Relaxed point defects in CuLiSe2Sr4F6 (P-4m2)

Each is one defect in a periodic cell, named by the atoms that it adds and removes. Nearby atoms may have rearranged, and its site needn't be the most stable one. Unless it was free, the lattice is the bulk crystal's, which may come from another functional.

Sr in place of one Se atom (Cu8F48Li8Se15Sr33, charge -1, atomic moments summing to 0.3 μB), relaxed in r2SCAN:
112
Lattice="8.1682 8.1682 0 -8.1682 8.1682 0 0 0 14.6677" pbc="T T T"
Li -1.824 2.043 0.095
Li 1.823 2.044 0.086
Cu -0.003 0.195 0.602
Cu -0.006 3.891 0.604
Se -4.085 6.127 1.36
Se 4.083 6.127 1.36
Se -4.075 10.211 1.463
Se -0.003 10.211 1.473
Se 4.067 10.211 1.463
Se 0 6.352 1.551
Se -0.001 14.07 1.551
Sr 0.004 2.042 2.804
Sr -2.219 4.345 2.904
Sr 2.216 4.35 2.902
Sr -5.952 7.904 2.902
Sr 5.949 7.908 2.903
Sr -2.02 8.231 2.983
Sr 2.016 8.233 2.982
Sr -2.02 12.19 2.983
Sr 2.016 12.189 2.983
F 0 0.03 4.343
F -1.961 2.042 4.309
F 1.963 2.042 4.312
F 0 4.055 4.343
F 4.099 4.097 4.449
F -4.069 8.157 4.449
F 4.066 8.158 4.45
F -2.059 6.201 4.475
F 2.057 6.202 4.475
F -0.002 8.207 4.469
F -2.046 10.211 4.467
F 2.044 10.211 4.467
F -0.002 12.215 4.469
F 4.066 12.263 4.45
F -2.059 14.222 4.475
F 2.057 14.22 4.475
Sr -4.098 10.211 5.845
Sr 4.097 10.211 5.846
Sr -4.085 6.126 5.915
Sr -0.001 6.146 5.855
Sr 4.084 6.127 5.915
Sr -0.001 10.211 5.898
Sr -0.001 14.276 5.855
Sr 0 2.043 6.026
F -4.074 4.074 7.322
F -0.001 4.095 7.315
F 4.074 4.074 7.32
F -2.033 6.122 7.33
F 2.032 6.123 7.33
F -4.095 8.18 7.32
F 0 8.164 7.332
F 4.094 8.18 7.322
F -6.122 10.211 7.311
F -2.061 10.211 7.315
F 2.061 10.211 7.315
F 6.121 10.211 7.311
F 0 12.259 7.332
F -2.033 14.3 7.329
F 2.032 14.299 7.329
F 0 16.328 7.315
Sr -2.05 4.094 8.818
Sr 2.05 4.094 8.818
Sr -6.119 8.159 8.818
Sr -2.04 8.175 8.788
Sr 2.04 8.176 8.789
Sr 6.119 8.16 8.818
Sr -2.04 12.247 8.788
Sr 2.04 12.246 8.789
F 0 0.006 10.207
F -2.03 2.043 10.188
F 2.03 2.043 10.186
F 0 4.079 10.208
F -2.038 6.14 10.193
F 2.038 6.141 10.193
F -4.068 8.167 10.189
F 0 8.167 10.215
F 4.069 8.168 10.191
F -2.037 10.211 10.199
F 2.039 10.211 10.2
F -4.067 12.255 10.189
F 0 12.254 10.215
F 4.069 12.254 10.191
F -2.038 14.281 10.193
F 2.039 14.281 10.193
Sr 0 10.211 11.647
Sr 0 2.043 11.723
Sr -4.084 6.127 11.657
Sr 0 6.11 11.65
Sr 4.085 6.127 11.657
Sr -4.105 10.211 11.655
Sr 4.106 10.21 11.658
Sr 0.001 14.311 11.65
Se -2.074 4.096 13.108
Se 2.078 4.096 13.102
Se -6.092 8.158 13.103
Se 6.095 8.157 13.109
Se -2.029 8.181 13.163
Se 2.028 8.181 13.163
Se -2.029 12.241 13.163
Se 2.028 12.241 13.163
Li -1.947 6.089 14.619
Li 1.945 6.087 14.617
Cu -4.105 8.226 14.573
Cu -0.001 8.215 14.615
Cu 4.102 8.227 14.573
Li -2.043 10.211 14.649
Li 2.038 10.211 14.649
Cu -4.105 12.195 14.572
Cu -0.001 12.207 14.615
Cu 4.103 12.194 14.573
Li -1.947 14.331 14.618
Li 1.945 14.333 14.617

Sr in place of one Cu atom (Cu7F48Li8Se16Sr33, charge +1), loosely relaxed in r2SCAN:
112
Lattice="8.1682 8.1682 0 -8.1682 8.1682 0 0 0 14.6677" pbc="T T T"
Sr 8.164 8.169 0.018
Li -2.184 14.149 0
Li 2.181 14.151 -0.001
Cu -4.045 8.167 0.056
Cu 4.048 8.167 0.054
Se -4.074 6.117 1.502
Se 0 6.133 1.459
Se 4.073 6.118 1.502
Se -4.074 10.217 1.502
Se 0 10.201 1.463
Se 4.075 10.217 1.502
Se -0.002 2.269 1.623
Se -0.001 14.064 1.622
Sr -2.016 8.167 3.025
Sr 2.016 8.167 3.024
Sr -2.046 4.125 3.079
Sr 2.046 4.124 3.081
Sr -6.067 8.167 3.137
Sr 6.067 8.167 3.14
Sr -2.047 12.21 3.081
Sr 2.047 12.21 3.081
F -8.168 8.167 4.434
F 0.001 8.167 4.44
F -4.084 4.083 4.467
F -0.001 4.105 4.485
F 4.084 4.083 4.467
F -6.117 6.121 4.474
F -2.042 6.147 4.467
F 2.042 6.148 4.466
F 6.117 6.12 4.475
F -4.056 8.167 4.461
F 4.055 8.168 4.461
F -6.117 10.213 4.474
F -2.041 10.187 4.468
F 2.042 10.187 4.467
F 6.116 10.214 4.474
F 0 12.23 4.485
Sr -0.001 2.051 5.898
Sr -4.076 6.124 5.906
Sr 0 6.137 5.898
Sr 4.075 6.125 5.905
Sr -4.076 10.21 5.906
Sr 0.001 10.198 5.898
Sr 4.075 10.211 5.906
Sr 0 14.285 5.898
F -0.001 -0.001 7.329
F -2.043 2.042 7.333
F 2.041 2.042 7.333
F -4.084 4.084 7.333
F -0.001 4.084 7.338
F 4.084 4.084 7.333
F -6.127 6.125 7.332
F -2.041 6.127 7.334
F 2.041 6.127 7.334
F 6.126 6.126 7.333
F -4.084 8.167 7.328
F 0 8.168 7.334
F 4.083 8.168 7.327
F -2.041 10.209 7.334
F 2.041 10.21 7.334
F -0.001 12.252 7.338
Sr -2.043 4.092 8.761
Sr 2.042 4.092 8.76
Sr -6.119 8.168 8.764
Sr -2.032 8.168 8.768
Sr 2.031 8.168 8.768
Sr 6.117 8.168 8.764
Sr -2.043 12.244 8.761
Sr 2.042 12.244 8.76
F -2.047 2.05 10.191
F 2.046 2.05 10.191
F -4.085 4.083 10.198
F -0.001 4.112 10.206
F 4.083 4.083 10.198
F -2.021 6.127 10.2
F 2.02 6.127 10.199
F -4.065 8.167 10.181
F -0.001 8.168 10.225
F 4.064 8.168 10.18
F 8.167 8.167 10.221
F -2.021 10.209 10.2
F 2.02 10.209 10.199
F 0 12.223 10.205
F -2.047 14.286 10.191
F 2.046 14.285 10.191
Sr -0.001 2.096 11.526
Sr 0 14.238 11.525
Sr -4.046 6.12 11.582
Sr 4.044 6.121 11.581
Sr -0.001 6.152 11.639
Sr -4.045 10.214 11.582
Sr 0 10.184 11.639
Sr 4.043 10.214 11.582
Se -5.907 8.166 13.037
Se 5.909 8.168 13.037
Se -2.053 4.094 13.166
Se 2.052 4.095 13.166
Se -2.041 8.168 13.192
Se 2.04 8.168 13.192
Se -2.052 12.241 13.167
Se 2.052 12.24 13.167
Cu -0.001 4.121 14.592
Cu -0.001 12.213 14.592
Li 2.182 2.181 14.664
Cu -4.084 4.084 14.66
Cu 4.082 4.082 14.66
Li -2.039 6.132 14.664
Li 2.039 6.132 14.664
Cu 0 8.168 14.657
Li -2.039 10.203 14.665
Li 2.039 10.203 14.665
Li 5.983 10.35 14.663

Cu in place of one F atom (Cu9F47Li8Se16Sr32, charge +2), loosely relaxed in r2SCAN:
112
Lattice="8.1682 8.1682 0 -8.1682 8.1682 0 0 0 14.6677" pbc="T T T"
Li -2.043 2.056 0.04
Li 2.045 2.056 0.039
Li -2.03 6.106 0.029
Li 2.035 6.106 0.03
Cu 0.001 8.166 0.037
Li -2.031 10.225 0.03
Li 2.036 10.225 0.029
Li -2.044 14.277 0.039
Li 2.046 14.277 0.039
Cu -4.003 8.167 0.112
Cu 4.008 8.166 0.11
Cu -8.167 8.166 1.302
Se -4.065 6.098 1.514
Se 0.002 6.099 1.508
Se 4.069 6.1 1.519
Se -4.066 10.236 1.518
Se 0.003 10.235 1.507
Se 4.069 10.233 1.52
Se 0 2.189 1.617
Se 0 14.138 1.617
Sr -5.808 8.168 3.046
Sr -1.972 8.165 3.046
Sr 1.977 8.164 3.045
Sr 5.807 8.168 3.043
Sr -2.049 4.102 3.1
Sr 2.053 4.104 3.1
Sr -2.049 12.234 3.103
Sr 2.054 12.233 3.105
F -4.081 4.082 4.503
F 0.002 4.098 4.506
F -2.033 6.121 4.496
F 2.037 6.122 4.496
F -6.19 6.26 4.512
F 6.193 6.261 4.51
F -3.956 8.167 4.522
F 0.002 8.166 4.482
F 3.96 8.167 4.522
F -6.188 10.077 4.515
F 6.191 10.075 4.514
F -2.032 10.211 4.494
F 2.037 10.21 4.494
F -4.083 12.25 4.503
F 0.002 12.236 4.504
Sr 0.002 6.153 5.943
Sr 0.002 10.18 5.941
Sr 0.001 2.164 6.002
Sr -4.071 6.126 5.951
Sr 4.075 6.125 5.952
Sr -4.067 10.206 5.954
Sr 4.072 10.208 5.954
Sr 0.002 14.168 5.999
F -8.167 8.166 7.15
F -2.033 2.064 7.377
F 2.036 2.064 7.378
F -4.083 4.083 7.369
F 0.002 4.122 7.394
F -2.049 6.134 7.373
F 2.052 6.133 7.373
F -4.091 8.166 7.371
F 0.002 8.166 7.386
F 4.094 8.166 7.37
F -2.047 10.199 7.374
F 2.051 10.199 7.374
F 0.002 12.21 7.394
F -4.082 12.25 7.369
F -2.032 14.268 7.376
F 2.035 14.268 7.377
Sr -2.059 4.113 8.819
Sr 2.062 4.113 8.82
Sr -6.114 8.165 8.788
Sr -2.036 8.166 8.827
Sr 2.039 8.166 8.827
Sr 6.116 8.167 8.787
Sr -2.059 12.22 8.82
Sr 2.063 12.219 8.82
F 0.001 4.138 10.226
F -6.114 6.117 10.221
F 6.117 6.118 10.22
F -8.168 8.166 10.186
F -4.09 8.167 10.249
F 4.093 8.167 10.248
F -6.115 10.215 10.221
F 6.117 10.215 10.221
F 0.002 12.193 10.225
F -4.082 4.082 10.262
F -2.036 6.133 10.26
F 2.04 6.134 10.261
F 0.002 8.167 10.278
F -2.036 10.199 10.262
F 2.04 10.199 10.262
F -4.083 12.251 10.262
Sr 0 2.12 11.537
Sr 0.001 14.209 11.533
Sr -4.062 6.116 11.65
Sr 4.066 6.117 11.652
Sr 0.001 6.151 11.683
Sr -4.062 10.217 11.65
Sr 0.002 10.184 11.685
Sr 4.065 10.216 11.653
Se -2.042 4.062 13.221
Se 2.044 4.061 13.22
Se -5.981 8.167 13.196
Se 5.994 8.166 13.197
Se -2.043 12.268 13.224
Se 2.048 12.269 13.223
Se -2.048 8.165 13.263
Se 2.047 8.164 13.263
Cu 0 16.333 13.678
Cu 0.002 4.147 14.593
Cu 0.002 12.191 14.593
Cu 4.087 12.247 14.657
Cu -4.083 12.251 14.657

Cu in place of one F atom (Cu9F47Li8Se16Sr32, charge -2), relaxed in r2SCAN:
112
Lattice="8.1682 8.1682 0 -8.1682 8.1682 0 0 0 14.6677" pbc="T T T"
Li 2.014 2.047 0.002
Li -2.025 2.07 0.001
Cu -8.16 8.168 0.032
Li -2.024 14.265 0.001
Li 2.014 14.287 0.002
Se -4.098 6.135 1.447
Se -0.011 6.138 1.426
Se 4.063 6.108 1.418
Se -4.098 10.199 1.447
Se -0.012 10.197 1.426
Se 4.062 10.227 1.418
Se 0 2.049 1.489
Se 0.001 14.286 1.489
Sr 6.025 8.168 2.917
Sr 2.058 4.099 3.014
Sr -2.047 4.16 2.964
Sr -2.082 8.166 3.003
Sr 1.985 8.167 2.957
Sr -2.046 12.176 2.964
Sr 2.058 12.238 3.014
Sr -6.155 8.167 3.082
F -2.061 2.294 4.342
F 3.902 8.168 4.298
F -2.06 14.041 4.343
F 2.072 2.096 4.446
F -4.097 4.105 4.419
F 0.026 4.152 4.408
F 2.045 6.135 4.426
F -2.037 6.155 4.445
F -0.023 8.168 4.418
F -2.036 10.18 4.445
F 2.045 10.201 4.426
F -4.098 12.229 4.419
F 0.027 12.183 4.408
F 2.072 14.239 4.447
F -4.071 8.168 4.473
Cu 6.578 8.168 5.557
Sr 0.035 2.137 5.898
Sr -4.083 6.107 5.885
Sr 0.031 6.14 5.874
Sr 4.187 6.204 5.857
Sr 4.187 10.132 5.858
Sr -4.083 10.228 5.886
Sr 0.031 10.196 5.874
Sr 0.035 14.199 5.899
F -4.067 4.081 7.344
F -2.031 6.146 7.34
F 2.06 6.137 7.333
F 0.001 8.168 7.346
F -2.031 10.189 7.34
F 2.06 10.198 7.333
F -4.067 12.253 7.344
F -2.001 2.209 7.445
F 0.029 4.173 7.382
F -6.083 6.092 7.368
F -4.059 8.167 7.359
F 3.964 8.168 7.441
F -6.085 10.242 7.368
F 0.029 12.163 7.382
F -2.003 14.125 7.445
F -8.022 8.163 7.527
Sr 6.145 8.167 8.662
Sr -2.031 4.125 8.821
Sr 2.069 4.104 8.78
Sr -6.079 8.167 8.822
Sr -2.032 8.168 8.792
Sr 2.028 8.168 8.809
Sr -2.031 12.21 8.821
Sr 2.069 12.231 8.78
F -2.034 2.041 10.237
F -4.076 4.089 10.246
F 0.021 4.096 10.248
F -6.107 6.113 10.237
F 2.048 6.128 10.236
F -2.036 6.154 10.249
F 4.095 8.167 10.247
F -6.107 10.222 10.237
F -2.036 10.181 10.249
F 2.048 10.207 10.236
F -4.076 12.246 10.246
F 0.021 12.239 10.248
F -2.034 14.295 10.237
F -8.157 8.167 10.283
F -4.049 8.167 10.266
F -0.009 8.167 10.253
Sr -0.003 2.033 11.639
Sr 4.108 6.139 11.642
Sr 4.108 10.196 11.642
Sr -0.002 14.301 11.639
Sr -4.084 6.124 11.674
Sr 0.01 6.125 11.667
Sr -4.084 10.21 11.673
Sr 0.01 10.21 11.666
Se -2.048 4.095 13.157
Se 2.045 4.079 13.161
Se -6.128 8.167 13.182
Se -2.046 8.168 13.183
Se 2.034 8.167 13.168
Se 6.133 8.168 13.218
Se -2.047 12.24 13.157
Se 2.044 12.252 13.162
Li -2.056 6.121 14.648
Li 2.036 6.112 14.639
Cu -0.012 8.168 14.645
Li -2.057 10.215 14.648
Li 2.036 10.221 14.639
Cu -4.089 4.094 14.657
Cu -0.003 4.057 14.662
Cu -4.1 8.167 14.662
Cu 4.064 8.167 14.654
Cu -4.089 12.24 14.657
Cu -0.003 12.279 14.663

Cu in place of one F atom (Cu9F47Li8Se16Sr32, charge +1, atomic moments summing to 0.3 μB), relaxed in r2SCAN:
112
Lattice="8.1682 8.1682 0 -8.1682 8.1682 0 0 0 14.6677" pbc="T T T"
Li -2.048 2.054 0.029
Li 2.051 2.054 0.03
Cu -4.081 4.082 0.008
Li -2.041 6.111 0.027
Li 2.045 6.112 0.028
Cu 0.002 8.166 0.031
Li -2.041 10.221 0.026
Li 2.045 10.22 0.027
Cu -4.081 12.25 0.008
Li -2.048 14.278 0.029
Li 2.051 14.278 0.03
Cu -4.027 8.166 0.1
Cu 4.029 8.166 0.1
Se 0 2.243 1.549
Se -4.075 6.108 1.519
Se 0.002 6.105 1.496
Se 4.078 6.108 1.52
Cu -8.167 8.168 1.485
Se -4.075 10.225 1.519
Se 0.002 10.229 1.494
Se 4.078 10.226 1.52
Se 0 14.092 1.548
Sr -1.99 8.167 3.046
Sr 1.994 8.167 3.047
Sr -2.058 4.105 3.092
Sr 2.061 4.104 3.092
Sr -2.058 12.228 3.092
Sr 2.061 12.228 3.092
Sr -5.849 8.166 3.154
Sr 5.854 8.166 3.153
F -4.083 4.082 4.5
F 0.001 4.09 4.484
F -6.101 6.144 4.507
F -2.03 6.125 4.488
F 2.033 6.124 4.488
F 6.105 6.144 4.507
F 0.002 8.167 4.472
F -6.102 10.188 4.507
F -2.03 10.208 4.488
F 2.033 10.208 4.488
F 6.105 10.188 4.507
F 0.002 12.243 4.483
F -4.082 12.25 4.5
F -3.945 8.166 4.56
F 3.949 8.166 4.56
Sr 0.002 2.076 5.921
Sr 0.002 6.133 5.926
Sr 0.002 10.201 5.926
Sr 0.002 14.257 5.921
Sr -4.057 6.113 5.957
Sr 4.061 6.113 5.957
Sr -4.057 10.219 5.957
Sr 4.061 10.219 5.957
F -8.166 8.166 7.294
F -2.035 2.047 7.364
F 2.039 2.047 7.364
F -4.082 4.082 7.382
F 0.002 4.085 7.363
F -2.031 6.126 7.378
F 2.034 6.126 7.378
F -4.08 8.166 7.385
F 0.002 8.166 7.372
F 4.082 8.166 7.385
F -2.031 10.207 7.378
F 2.034 10.207 7.378
F -4.082 12.25 7.382
F 0.002 12.248 7.363
F -2.036 14.285 7.364
F 2.039 14.285 7.364
Sr -2.04 4.091 8.809
Sr 2.044 4.091 8.809
Sr -6.121 8.166 8.797
Sr -2.033 8.167 8.822
Sr 2.035 8.167 8.823
Sr 6.124 8.166 8.797
Sr -2.04 12.242 8.809
Sr 2.044 12.242 8.808
F -4.082 4.082 10.246
F 0.002 4.119 10.236
F -6.117 6.12 10.229
F -2.031 6.128 10.25
F 6.12 6.12 10.229
F -8.167 8.166 10.231
F -6.117 10.213 10.23
F 6.121 10.213 10.23
F 0.002 12.213 10.235
F -4.083 12.25 10.246
F 2.034 6.127 10.25
F -4.08 8.167 10.253
F 0.001 8.167 10.276
F 4.083 8.167 10.253
F -2.031 10.205 10.25
F 2.034 10.206 10.25
Sr 0.002 2.096 11.572
Sr -4.061 6.114 11.644
Sr 4.064 6.114 11.644
Sr -4.061 10.218 11.644
Sr 4.064 10.218 11.644
Sr 0.002 14.235 11.571
Sr 0.002 6.141 11.678
Sr 0.002 10.192 11.678
Se -2.059 4.077 13.197
Se 2.065 4.078 13.199
Se -5.991 8.165 13.174
Se -2.05 8.165 13.245
Se 2.052 8.165 13.245
Se 5.992 8.166 13.175
Se -2.058 12.256 13.196
Se 2.065 12.255 13.199
Cu 0.001 16.333 13.838
Cu 0.002 4.147 14.56
Cu 0.002 12.186 14.559

Cu in place of one F atom (Cu9F47Li8Se16Sr32, charge -1, atomic moments summing to 0.3 μB), relaxed in r2SCAN:
112
Lattice="8.1682 8.1682 0 -8.1682 8.1682 0 0 0 14.6677" pbc="T T T"
Cu -8.162 8.167 0.006
Se -0.009 6.135 1.438
Se 4.06 6.103 1.428
Se -0.011 10.198 1.436
Se 4.06 10.233 1.427
Se -0.002 2.052 1.471
Se -4.098 6.137 1.45
Se -4.099 10.198 1.45
Se -0.001 14.282 1.471
Sr 6.018 8.167 2.888
Sr 2.052 4.098 3.017
Sr -2.051 4.163 2.968
Sr -6.148 8.167 3.043
Sr -2.073 8.168 3.007
Sr 1.989 8.168 2.964
Sr -2.051 12.172 2.969
Sr 2.052 12.236 3.017
F -2.061 2.287 4.348
F 3.941 8.168 4.294
F -2.06 14.048 4.348
F 2.045 2.055 4.442
F -4.108 4.115 4.416
F 0.025 4.15 4.411
F 2.046 6.136 4.429
F -2.039 6.156 4.445
F -4.09 8.168 4.44
F -0.019 8.168 4.412
F -2.039 10.179 4.446
F 2.046 10.2 4.429
F -4.108 12.22 4.416
F 0.025 12.185 4.411
F 2.045 14.28 4.442
Cu 6.602 8.168 5.537
Sr 0.037 2.165 5.919
Sr -4.082 6.113 5.885
Sr 0.027 6.147 5.879
Sr 4.169 6.181 5.854
Sr -4.082 10.222 5.885
Sr 0.027 10.189 5.879
Sr 4.169 10.154 5.855
Sr 0.037 14.17 5.92
F -4.067 4.081 7.339
F -2.035 6.144 7.339
F 2.065 6.136 7.33
F -4.068 8.168 7.348
F 0.006 8.167 7.346
F -2.035 10.191 7.34
F 2.065 10.199 7.33
F -4.068 12.253 7.339
F -2.003 2.183 7.43
F 0.026 4.171 7.383
F -6.087 6.092 7.363
F 4.001 8.168 7.412
F -6.089 10.242 7.363
F 0.026 12.164 7.384
F -2.005 14.152 7.43
F -8.024 8.165 7.504
Sr 6.153 8.167 8.697
Sr -2.035 4.12 8.821
Sr 2.072 4.106 8.79
Sr -6.08 8.167 8.828
Sr -2.033 8.167 8.795
Sr 2.043 8.168 8.804
Sr -2.035 12.214 8.822
Sr 2.072 12.229 8.79
F -2.033 2.041 10.241
F -6.106 6.114 10.242
F 2.053 6.13 10.242
F 4.102 8.167 10.249
F -6.106 10.221 10.241
F 2.053 10.205 10.242
F -2.033 14.294 10.241
F -4.075 4.087 10.259
F 0.018 4.095 10.253
F -2.037 6.148 10.254
F -8.157 8.167 10.282
F -4.052 8.167 10.273
F -0.001 8.168 10.252
F -2.037 10.187 10.254
F -4.075 12.248 10.259
F 0.018 12.24 10.253
Sr 0.001 2.036 11.64
Sr 4.106 6.139 11.647
Sr 4.106 10.196 11.647
Sr 0.001 14.299 11.641
Sr -4.082 6.124 11.675
Sr 0.011 6.127 11.663
Sr -4.082 10.211 11.675
Sr 0.011 10.208 11.663
Se -2.04 4.091 13.184
Se 2.039 4.08 13.18
Se -6.13 8.168 13.187
Se -2.045 8.168 13.186
Se 2.039 8.168 13.18
Se 6.131 8.167 13.22
Se -2.04 12.245 13.184
Se 2.039 12.255 13.18
Cu -4.091 4.095 14.64
Li 2.035 6.118 14.643
Cu -4.095 8.168 14.649
Cu -0.008 8.167 14.637
Cu 4.068 8.167 14.645
Li 2.034 10.217 14.643
Cu -4.091 12.241 14.641
Li 2.023 2.042 14.663
Li -2.037 2.058 14.665
Cu 0.002 4.067 14.654
Li -2.052 6.131 14.652
Li -2.053 10.205 14.651
Cu 0.001 12.267 14.653
Li -2.037 14.277 14.665
Li 2.023 14.293 14.663

Cu in place of one Se atom (Cu9F48Li8Se15Sr32, charge +1), relaxed in r2SCAN:
112
Lattice="8.1682 8.1682 0 -8.1682 8.1682 0 0 0 14.6677" pbc="T T T"
Li -6.111 6.115 0.014
Li -2.059 6.14 0.014
Li 2.059 6.139 0.014
Li 6.109 6.115 0.013
Cu -4.071 8.164 0.007
Cu -0.002 8.168 0.009
Cu 4.069 8.162 0.005
Li -2.059 10.211 0.012
Li 2.057 10.21 0.013
Cu -4.072 12.26 0.005
Cu -0.002 12.255 0.01
Cu 4.069 12.258 0.006
Cu -0.001 2.043 1.189
Se -4.084 6.127 1.491
Se 0.001 6.093 1.476
Se 4.085 6.127 1.492
Se -4.116 10.211 1.499
Se -0.003 10.212 1.468
Se 4.116 10.209 1.499
Se -0.001 14.328 1.476
Sr -2.074 4.124 3.038
Sr 2.073 4.123 3.038
Sr -6.093 8.13 3.04
Sr 6.091 8.13 3.041
Sr -2.044 8.175 3.037
Sr 2.044 8.177 3.036
Sr -2.043 12.246 3.035
Sr 2.042 12.246 3.034
F -0.001 0.014 4.397
F -2.02 2.043 4.399
F 2.019 2.043 4.399
F 0 4.073 4.398
F 0 8.166 4.434
F 0 12.255 4.435
F -4.087 4.088 4.452
F 4.086 4.089 4.452
F -2.045 6.134 4.461
F 2.044 6.134 4.461
F -4.082 8.165 4.454
F 4.08 8.165 4.454
F -2.046 10.211 4.453
F 2.045 10.211 4.453
F -2.045 14.286 4.461
F 2.044 14.286 4.461
Sr -0.001 2.043 5.881
Sr -4.085 6.126 5.91
Sr -0.001 6.126 5.893
Sr 4.085 6.127 5.91
Sr -4.09 10.211 5.89
Sr -0.001 10.21 5.893
Sr 4.09 10.211 5.89
Sr 0 14.296 5.892
F 0 0.003 7.323
F -2.038 2.043 7.323
F 2.038 2.043 7.323
F -4.082 4.081 7.345
F 0 4.082 7.324
F 4.081 4.082 7.345
F -6.129 6.127 7.344
F -2.04 6.125 7.344
F 2.039 6.125 7.344
F 6.129 6.128 7.344
F -4.088 8.172 7.345
F 0 8.167 7.334
F 4.087 8.172 7.345
F -2.048 10.211 7.334
F 2.047 10.211 7.333
F 0 12.254 7.334
Sr -2.037 4.082 8.785
Sr 2.036 4.082 8.785
Sr -6.132 8.171 8.785
Sr -2.04 8.171 8.785
Sr 2.04 8.172 8.784
Sr 6.132 8.172 8.785
Sr -2.04 12.251 8.785
Sr 2.04 12.25 8.784
F -0.001 -0.001 10.238
F -2.044 2.043 10.228
F 2.043 2.043 10.227
F -4.081 4.086 10.242
F -0.001 4.086 10.238
F 4.08 4.086 10.241
F -6.124 6.128 10.228
F -2.045 6.124 10.229
F 2.044 6.125 10.227
F 6.123 6.129 10.228
F -4.088 8.167 10.24
F 0 8.173 10.235
F 4.088 8.167 10.24
F -2.042 10.211 10.224
F 2.042 10.211 10.223
F 0 12.249 10.234
Sr 0 2.043 11.644
Sr -4.085 6.127 11.646
Sr 0 6.138 11.633
Sr 4.083 6.128 11.646
Sr -4.075 10.211 11.635
Sr 0.001 10.212 11.647
Sr 4.073 10.21 11.636
Sr -0.001 14.283 11.633
Se -2.029 4.085 13.23
Se 2.027 4.084 13.231
Se -6.138 8.17 13.231
Se -2.051 8.167 13.217
Se 2.048 8.166 13.217
Se 6.138 8.17 13.231
Se -2.049 12.254 13.216
Se 2.047 12.255 13.219
Cu 0 4.149 14.641
Li -6.003 10.211 14.597
Li 6.002 10.211 14.596
Cu -0.001 16.274 14.64

Cu in place of one Se atom (Cu9F48Li8Se15Sr32, charge -1), relaxed in r2SCAN:
112
Lattice="8.1682 8.1682 0 -8.1682 8.1682 0 0 0 14.6677" pbc="T T T"
Li -1.952 2.043 0.005
Li 1.952 2.037 0.005
Li -2.014 6.15 0.007
Li 2.011 6.148 0.006
Li -2.059 10.211 0.006
Li 2.058 10.21 0.007
Li -2.011 14.274 0.005
Li 2.011 14.273 0.005
Cu -0.013 4.088 0.357
Cu -8.157 8.172 0.353
Cu 0 2.037 1.421
Se -4.086 6.127 1.452
Se 4.083 6.126 1.451
Se -0.001 6.324 1.51
Se -4.132 10.211 1.461
Se -0.001 10.211 1.481
Se 4.132 10.213 1.461
Se 0 14.107 1.511
Sr -2.001 4.132 2.976
Sr 1.997 4.133 2.975
Sr -6.165 8.123 2.98
Sr 6.166 8.124 2.977
Sr -2.057 8.186 3.016
Sr 2.056 8.187 3.013
Sr -2.056 12.236 3.014
Sr 2.055 12.234 3.014
F -2.004 2.045 4.398
F 2.002 2.045 4.397
F -4.069 4.084 4.441
F 4.066 4.084 4.44
F -4.1 8.17 4.443
F 4.1 8.17 4.442
F 0 4.105 4.464
F -2.04 6.154 4.463
F 2.04 6.155 4.462
F 0 8.193 4.466
F -2.052 10.212 4.464
F 2.052 10.211 4.465
F -0.001 12.229 4.466
F -2.04 14.268 4.461
F 2.039 14.267 4.462
F -0.001 16.319 4.462
Sr -0.001 2.043 5.868
Sr -4.085 6.127 5.873
Sr 0 6.141 5.884
Sr 4.084 6.127 5.872
Sr -4.113 10.21 5.857
Sr 0 10.211 5.896
Sr 4.112 10.211 5.858
Sr -0.001 14.282 5.884
F -0.001 -0.001 7.335
F -2.035 2.043 7.323
F 2.034 2.043 7.323
F -4.076 4.082 7.33
F 0 4.087 7.336
F 4.075 4.082 7.33
F -6.125 6.124 7.335
F -2.045 6.128 7.336
F 2.044 6.128 7.336
F 6.123 6.124 7.335
F -4.093 8.172 7.331
F 4.092 8.171 7.33
F -2.06 10.211 7.327
F 2.058 10.21 7.328
F 0 8.172 7.351
F -0.001 12.249 7.351
Sr -2.036 4.083 8.791
Sr 2.035 4.083 8.791
Sr -6.134 8.169 8.79
Sr -2.049 8.172 8.787
Sr 2.048 8.171 8.787
Sr 6.133 8.169 8.79
Sr -2.049 12.249 8.787
Sr 2.048 12.249 8.787
F 0 0.005 10.229
F -2.033 2.042 10.218
F 2.032 2.042 10.218
F -4.08 4.079 10.221
F 0 4.078 10.229
F 4.08 4.079 10.221
F -2.043 6.13 10.205
F 2.043 6.13 10.205
F -4.089 8.172 10.219
F 0 8.17 10.224
F 4.088 8.172 10.22
F -2.053 10.21 10.212
F 2.053 10.21 10.212
F 0 12.251 10.224
F -2.043 14.29 10.205
F 2.042 14.29 10.204
Sr 0 10.212 11.646
Sr 0 2.043 11.7
Sr -4.085 6.126 11.659
Sr 0 6.12 11.655
Sr 4.084 6.126 11.66
Sr -4.106 10.21 11.67
Sr 4.105 10.21 11.67
Sr 0 14.299 11.655
Se -2.025 4.121 13.191
Se 2.021 4.118 13.193
Se -6.144 8.13 13.185
Se 6.144 8.134 13.189
Se -2.049 8.185 13.172
Se 2.046 8.185 13.171
Se -2.047 12.236 13.172
Se 2.047 12.236 13.172
Cu -4.066 4.083 14.631
Cu 4.063 4.082 14.631
Cu -4.105 8.171 14.632
Cu -0.001 8.231 14.621
Cu 4.104 8.172 14.632
Cu 0 12.194 14.623
